Hexagonal Lu3NiGa2In3 from first principles

This crystal was modelled from Sc3NiGa2Al3 (P-62m; itself a constructed crystal) by replacing Sc by Lu, then replacing Al by In.

r2SCAN: meta-GGA DFT (VASP), gave the structure
PBEsol: plane-wave DFT (VASP), relaxed for itself
PET-OMat-S: machine-learned potential, relaxed for itself

Computing times, on virtual CPUs of a shared Intel Xeon server
Method | k-points | One run
r2SCAN (VASP) | 6×6×8 | not given
r2SCAN (GPAW) | 6×6×8 | 15 min on 8 CPUs
PBEsol (VASP) | 6×6×8 | not given
OFR2 (VASP) | 6×6×8 | not given
HSE06 (VASP) | 6×6×8 | not given
PET-OMat-S | n/a | under 1 s on 1 CPU
One run is the wall time to compute the 9-atom cell from scratch, at fixed geometry with those k-points, plus any analysis of its bands, orbitals and charges, which differs between methods. HSE06 (VASP) takes its exact exchange from every second k-point along each axis.

The properties listed below are for a state with no moment on Ni. The density of states is a broadened average over interpolated bands, and can be 20% or more from the value at the Fermi level itself.

data_Lu3NiGa2In3
_symmetry_space_group_name_H-M 'P-62m'
_symmetry_Int_Tables_number 189
_cell_length_a 7.075
_cell_length_b 7.075
_cell_length_c 4.252
_cell_angle_alpha 90
_cell_angle_beta 90
_cell_angle_gamma 120
loop_
_atom_site_label
_atom_site_fract_x
_atom_site_fract_y
_atom_site_fract_z
In1 0 0.7552 0.5
Lu1 0 0.4077 0
Ni1 0 0 0
Ga1 0.3333 0.6667 0.5

Method | Formation energy (eV/atom) | Volume per atom (Å³) | Bulk modulus (GPa) | Density of states at E_F (states/eV per atom)
r2SCAN | −0.627 | 20.48 | n/a | 0.25
PBEsol | −0.574 | 19.96 | n/a | 0.28
PET-OMat-S | −0.533 | 20.92 | 77 | n/a

It has no band gap in r2SCAN. It has none in HSE06 either.

At 0 K, PET-OMat-S finds no imaginary vibration in a supercell of 18 atoms.